Relaxed point defects in LiTa5O13 (Pc)

Each is one defect in a periodic cell, named by the atoms that it adds and removes. Nearby atoms may have rearranged, and its site needn't be the most stable one. Unless it was free, the lattice is the bulk crystal's, which may come from another functional.

One O vacancy (Li8O103Ta40, charge +2), loosely relaxed in r2SCAN:
151
Lattice="7.7266 -6.1851 0.0054 7.7266 6.1851 0.0054 -0.0033 0 18.6011" pbc="T T T"
Ta 3.97 -1.384 0.043
Ta 7.851 -1.503 0.052
O 9.76 -1.522 0.07
O 13.5 -1.483 0.115
O 11.594 0.762 0.12
Ta 7.826 4.694 0.063
O 1.972 -1.294 0.178
O 5.835 -1.3 0.173
O 3.876 0.78 0.153
O 7.64 -5.698 0.259
Ta 11.677 -1.143 0.335
O 7.831 0.483 0.262
Ta 11.59 2.048 1.607
Ta 7.722 -4.317 1.677
O 11.591 -2.57 1.675
Ta 7.727 1.867 1.678
O 9.645 -4.352 1.897
O 5.775 -4.261 1.872
O 7.724 -2.261 1.863
O 3.872 -2.159 1.904
Ta 3.861 1.656 1.874
O 5.814 1.835 1.895
O 9.688 1.917 1.878
O 7.747 3.918 1.871
O 11.623 -0.154 2.275
O 7.724 -6.007 2.868
O 7.735 0.179 2.87
O 3.868 0.123 3.018
Li 5.827 -3.72 3.718
Li 9.629 -3.65 3.733
Ta 11.595 -1.499 3.654
O 11.594 2.425 3.73
Li 5.831 2.531 3.731
Li 9.632 2.464 3.721
O 7.734 -3.627 3.808
O 9.665 -1.742 3.813
Ta 7.727 -1.433 3.776
O 3.867 2.606 3.834
O 7.727 2.555 3.811
O 5.798 4.436 3.821
Ta 7.731 4.751 3.777
Ta 3.866 -1.582 3.927
O 5.791 -1.811 3.964
O 9.67 4.373 3.967
O 11.591 -0.484 5.27
O 1.948 1.446 5.278
O 5.785 1.444 5.282
O 9.655 1.464 5.326
O 13.532 1.464 5.325
O 7.74 -0.542 5.522
O 7.719 5.643 5.522
Ta 7.732 -4.624 5.631
O 3.864 -0.497 5.565
Ta 3.864 1.562 5.632
Ta 7.721 1.561 5.631
Ta 11.59 1.557 5.629
O 3.867 -2.849 6.275
O 7.745 -2.936 6.447
O 11.594 -2.902 6.424
O 7.714 3.248 6.448
O 11.607 0.814 7.413
O 7.79 -5.354 7.472
Ta 11.57 -1.313 7.542
Ta 3.841 -1.228 7.537
O 9.673 -1.168 7.532
O 13.515 -1.169 7.536
O 7.69 0.831 7.474
O 3.878 0.888 7.486
Ta 7.708 -1.282 7.56
O 1.934 -1.214 7.58
O 5.8 -1.218 7.582
Ta 7.7 4.904 7.559
O 3.877 -2.698 8.98
O 7.791 -2.7 9.047
O 11.602 -2.692 9.016
O 7.697 3.484 9.047
O 5.863 -4.648 9.245
Ta 7.885 -4.675 9.347
Ta 7.886 1.514 9.337
O 9.73 1.534 9.25
Ta 11.747 1.554 9.295
O 2.007 1.485 9.391
Ta 4.016 1.519 9.372
O 5.855 1.495 9.385
O 3.881 -0.453 9.57
O 7.772 -0.45 9.616
O 11.601 -0.433 9.562
O 7.703 5.734 9.615
Ta 11.586 -1.792 10.945
Ta 3.859 -1.882 10.959
Ta 7.738 -1.885 11.003
Ta 7.706 4.298 11.002
O 11.612 2.186 11.138
O 7.705 -3.977 11.171
O 5.805 -1.96 11.157
O 9.688 -1.973 11.235
O 7.775 2.207 11.171
O 3.88 2.306 11.184
O 5.772 4.215 11.231
O 9.656 4.224 11.159
O 3.867 -0.229 12.147
O 7.752 -0.24 12.22
O 11.593 -0.23 12.184
O 7.708 5.945 12.217
O 3.864 -2.587 13.042
Li 5.809 -2.559 13.009
Ta 3.862 1.437 12.989
Li 9.645 3.626 13.012
Ta 7.722 -4.781 13.08
O 7.742 -2.602 13.116
Li 9.691 -2.563 13.102
Ta 7.728 1.404 13.082
Ta 11.59 1.421 13.063
Li 5.763 3.62 13.098
O 7.713 3.582 13.115
O 5.783 -4.464 13.242
O 9.656 -4.507 13.19
O 5.801 1.677 13.188
O 9.676 1.722 13.242
O 11.591 -2.679 13.383
O 1.941 -1.421 14.545
O 5.787 -1.418 14.545
O 9.667 -1.462 14.684
O 13.516 -1.46 14.679
Ta 3.864 -1.563 14.833
O 11.59 0.479 14.836
O 3.861 0.576 14.81
O 7.73 -5.657 14.851
Ta 7.726 -1.566 14.915
O 7.726 0.529 14.853
Ta 7.725 4.618 14.916
Ta 11.592 -1.549 15.072
O 11.592 2.925 15.597
O 7.717 -3.25 15.725
O 7.735 2.933 15.726
O 3.869 3.025 16.148
O 3.874 -0.902 16.742
Ta 3.839 1.218 16.669
Ta 11.566 1.336 16.749
Ta 7.697 -4.9 16.837
O 7.697 -0.862 16.786
Ta 7.707 1.288 16.843
O 9.658 1.257 16.828
O 13.519 1.26 16.83
O 7.758 5.321 16.785
O 11.608 -0.775 16.909
O 1.938 1.232 16.89
O 5.786 1.233 16.896
O 7.718 -3.442 18.318
O 7.746 2.745 18.322
O 11.605 2.931 18.263

One O vacancy (Li8O103Ta40), loosely relaxed in r2SCAN:
151
Lattice="7.7266 -6.1851 0.0054 7.7266 6.1851 0.0054 -0.0033 0 18.6011" pbc="T T T"
O 1.975 -1.474 0.019
O 5.841 -1.477 0.014
Ta 7.834 4.668 0.005
Ta 3.984 -1.485 0.066
O 11.613 0.423 0.249
O 7.639 -5.767 0.326
O 7.825 0.416 0.331
O 3.872 0.523 0.299
Ta 11.591 1.795 1.613
Ta 7.704 -4.298 1.687
O 11.615 -2.246 1.697
Ta 3.862 1.928 1.72
Ta 7.743 1.888 1.69
O 7.76 -2.187 1.842
O 7.7 3.997 1.844
O 5.783 -4.2 1.896
O 9.644 -4.241 1.855
O 3.873 -2.225 1.863
O 5.818 1.932 1.861
O 9.678 1.983 1.892
O 11.592 0.22 2.836
O 7.722 -5.932 2.925
O 3.867 0.22 2.918
O 7.742 0.253 2.929
Li 5.786 -3.613 3.726
Li 9.65 -3.623 3.716
Ta 11.593 -1.423 3.679
Li 5.807 2.563 3.714
Li 9.672 2.57 3.725
O 7.728 -3.572 3.8
Ta 3.864 -1.425 3.752
Ta 7.729 -1.405 3.755
O 3.866 2.62 3.77
O 7.731 2.614 3.8
O 11.592 2.603 3.849
Ta 7.726 4.781 3.755
O 5.803 -1.705 3.903
O 9.67 -1.716 3.857
O 5.79 4.47 3.865
O 9.654 4.479 3.903
O 1.941 1.428 5.24
O 5.791 1.427 5.24
O 9.651 1.44 5.277
O 13.533 1.439 5.28
O 7.739 -0.557 5.537
O 11.589 -0.547 5.455
O 7.718 5.629 5.536
Ta 7.726 -4.64 5.59
O 3.863 -0.565 5.556
Ta 3.864 1.525 5.591
Ta 7.726 1.544 5.59
Ta 11.589 1.567 5.583
O 7.731 -2.963 6.445
O 11.592 -2.955 6.399
O 7.726 3.223 6.445
O 3.866 -2.964 6.484
O 7.77 -5.365 7.448
O 7.705 0.821 7.449
O 11.6 0.794 7.417
Ta 3.843 -1.267 7.55
Ta 7.709 -1.298 7.544
Ta 11.569 -1.302 7.47
O 3.883 0.857 7.466
Ta 7.701 4.888 7.543
O 1.932 -1.215 7.604
O 5.801 -1.22 7.608
O 9.664 -1.21 7.566
O 13.522 -1.209 7.57
O 7.776 -2.699 9.05
O 11.602 -2.701 8.999
O 7.71 3.486 9.05
O 3.875 -2.672 9.056
O 5.857 -4.636 9.218
O 9.723 1.543 9.228
Ta 11.737 1.559 9.241
Ta 7.875 -4.682 9.311
O 1.997 1.503 9.325
O 5.858 1.506 9.331
Ta 7.873 1.507 9.307
Ta 4.009 1.514 9.374
O 3.874 -0.435 9.639
O 7.772 -0.448 9.625
O 11.603 -0.429 9.555
O 7.703 5.739 9.625
Ta 11.588 -1.823 10.889
Ta 3.86 -1.9 11.015
Ta 7.741 -1.902 10.998
Ta 7.706 4.284 10.998
O 7.713 -3.99 11.147
O 7.768 2.195 11.149
O 11.606 2.16 11.118
O 5.812 -1.974 11.177
O 9.692 -1.994 11.241
O 3.883 2.276 11.19
O 5.769 4.194 11.238
O 9.649 4.212 11.181
O 7.759 -0.268 12.223
O 11.592 -0.294 12.188
O 7.701 5.918 12.22
O 3.868 -0.286 12.261
Ta 7.72 -4.789 13.048
Li 5.792 -2.572 13.037
Ta 7.731 1.395 13.049
Ta 11.59 1.407 13.016
Li 9.663 3.612 13.04
O 9.643 -4.526 13.14
O 3.865 -2.636 13.073
O 7.734 -2.619 13.121
Li 9.692 -2.598 13.099
Ta 3.862 1.389 13.103
O 5.816 1.659 13.141
Li 5.763 3.587 13.098
O 7.722 3.566 13.122
O 5.788 -4.484 13.191
O 9.671 1.701 13.195
O 11.591 -2.767 13.49
O 1.951 -1.393 14.54
O 5.778 -1.389 14.543
O 9.657 -1.443 14.647
O 13.526 -1.435 14.65
O 7.737 -5.613 14.836
O 11.594 0.529 14.778
O 7.723 0.571 14.839
Ta 3.864 -1.513 14.929
Ta 7.714 -1.537 14.899
O 3.865 0.727 14.921
Ta 7.74 4.649 14.9
Ta 11.592 -1.46 14.991
O 11.594 2.988 15.703
O 7.714 -3.202 15.758
O 7.733 2.984 15.76
O 11.624 -2.922 16.452
O 7.797 5.393 16.746
Ta 7.696 -4.885 16.842
O 3.862 -0.823 16.771
O 7.681 -0.798 16.75
O 11.555 -0.639 16.758
Ta 7.718 1.302 16.845
O 9.651 1.274 16.848
O 13.524 1.251 16.84
Ta 11.569 1.34 16.899
O 1.934 1.306 16.966
Ta 3.848 1.319 17.016
O 5.798 1.282 16.966
Ta 11.698 -1.863 18.321
O 11.6 2.74 18.33
O 7.663 -3.503 18.362
O 9.715 -1.699 18.437
O 7.798 2.678 18.366
O 5.825 4.473 18.395
Ta 7.859 -1.523 18.6

One O vacancy (Li8O103Ta40, charge +1, atomic moments summing to 0.6 μB), loosely relaxed in r2SCAN:
151
Lattice="7.7266 -6.1851 0.0054 7.7266 6.1851 0.0054 -0.0033 0 18.6011" pbc="T T T"
O 1.986 -1.441 0.037
O 5.836 -1.439 0.037
Ta 7.846 4.666 0.009
Ta 3.982 -1.445 0.074
O 3.876 0.61 0.214
O 7.64 -5.763 0.32
O 7.833 0.419 0.325
O 11.62 0.387 0.298
Ta 7.705 -4.298 1.69
O 11.608 -2.243 1.735
Ta 11.592 1.829 1.653
Ta 7.743 1.887 1.691
O 9.65 -4.232 1.837
O 7.758 -2.188 1.843
Ta 3.862 1.895 1.79
O 5.811 1.946 1.839
O 7.706 3.996 1.845
O 5.785 -4.2 1.894
O 3.873 -2.208 1.857
O 9.677 1.983 1.885
O 7.73 -5.935 2.92
O 3.867 0.209 2.893
O 11.591 0.231 2.865
O 7.733 0.251 2.923
Li 5.799 -3.616 3.727
Li 9.639 -3.616 3.726
Ta 11.592 -1.414 3.697
Li 5.818 2.569 3.723
Li 9.658 2.567 3.724
O 7.73 -3.573 3.795
Ta 3.864 -1.445 3.773
Ta 7.73 -1.404 3.761
O 3.866 2.601 3.775
O 7.729 2.612 3.795
O 11.592 2.599 3.803
Ta 7.724 4.781 3.761
O 5.799 -1.711 3.911
O 9.67 -1.717 3.866
O 5.788 4.469 3.869
O 9.658 4.473 3.911
O 1.941 1.434 5.245
O 5.791 1.433 5.245
O 9.654 1.441 5.265
O 13.529 1.441 5.269
O 7.738 -0.556 5.536
O 3.862 -0.548 5.545
O 11.59 -0.548 5.473
O 7.718 5.63 5.535
Ta 7.727 -4.642 5.598
Ta 3.864 1.536 5.608
Ta 7.726 1.543 5.597
Ta 11.589 1.565 5.581
O 7.726 -2.962 6.444
O 3.865 -2.944 6.43
O 11.591 -2.946 6.398
O 7.73 3.223 6.444
O 11.6 0.819 7.41
O 7.773 -5.365 7.452
Ta 3.841 -1.266 7.539
Ta 7.707 -1.303 7.548
Ta 11.567 -1.289 7.467
O 7.704 0.821 7.453
O 3.884 0.855 7.471
Ta 7.7 4.883 7.547
O 1.934 -1.215 7.596
O 5.799 -1.221 7.6
O 9.663 -1.206 7.561
O 13.522 -1.206 7.566
O 3.875 -2.68 9.028
O 7.779 -2.707 9.049
O 11.604 -2.713 8.989
O 7.707 3.478 9.05
O 5.861 -4.648 9.231
O 9.727 1.531 9.244
Ta 11.744 1.562 9.243
Ta 7.882 -4.69 9.318
O 2.003 1.49 9.344
O 5.857 1.494 9.347
Ta 7.88 1.499 9.312
Ta 4.014 1.507 9.365
O 11.602 -0.436 9.517
O 7.773 -0.456 9.626
O 3.875 -0.446 9.634
O 7.703 5.73 9.625
Ta 11.587 -1.812 10.858
Ta 3.859 -1.909 10.999
Ta 7.743 -1.908 10.998
Ta 7.701 4.277 10.998
O 11.607 2.167 11.113
O 7.717 -3.994 11.152
O 5.812 -1.979 11.175
O 9.7 -2.003 11.241
O 7.763 2.192 11.154
O 3.883 2.276 11.2
O 5.76 4.186 11.238
O 9.648 4.207 11.179
O 11.591 -0.292 12.148
O 7.763 -0.277 12.227
O 7.696 5.909 12.226
O 3.867 -0.301 12.259
Ta 7.716 -4.798 13.049
Li 5.799 -2.581 13.026
Ta 3.861 1.397 13.04
Ta 11.589 1.39 13.009
Li 9.655 3.603 13.03
O 9.649 -4.541 13.146
O 3.864 -2.645 13.073
O 7.739 -2.627 13.129
Li 9.698 -2.599 13.11
Ta 7.733 1.387 13.05
O 5.809 1.644 13.148
Li 5.755 3.586 13.109
O 7.714 3.56 13.128
O 5.786 -4.491 13.185
O 9.671 1.694 13.188
O 11.59 -2.79 13.552
O 1.952 -1.388 14.526
O 5.777 -1.384 14.528
O 9.657 -1.458 14.678
O 13.524 -1.451 14.683
O 7.73 -5.616 14.841
O 11.595 0.498 14.751
O 7.728 0.568 14.844
Ta 3.864 -1.523 14.875
Ta 7.715 -1.544 14.9
O 3.863 0.7 14.91
Ta 7.738 4.643 14.901
Ta 11.59 -1.486 15.032
O 11.595 2.973 15.674
O 7.691 -3.205 15.765
O 7.752 2.98 15.763
O 11.621 -2.914 16.54
O 3.867 -0.858 16.748
Ta 7.689 -4.889 16.847
O 7.67 -0.799 16.756
O 11.549 -0.588 16.77
O 13.516 1.243 16.848
Ta 7.723 1.299 16.847
O 7.804 5.388 16.752
O 1.939 1.325 16.939
Ta 3.847 1.268 16.854
O 5.792 1.308 16.944
O 9.658 1.278 16.861
Ta 11.57 1.397 16.874
O 11.61 2.746 18.346
O 7.644 -3.5 18.361
O 9.713 -1.735 18.442
Ta 11.696 -1.662 18.405
O 7.806 2.683 18.364
O 5.826 4.474 18.417
Ta 7.853 -1.528 18.602
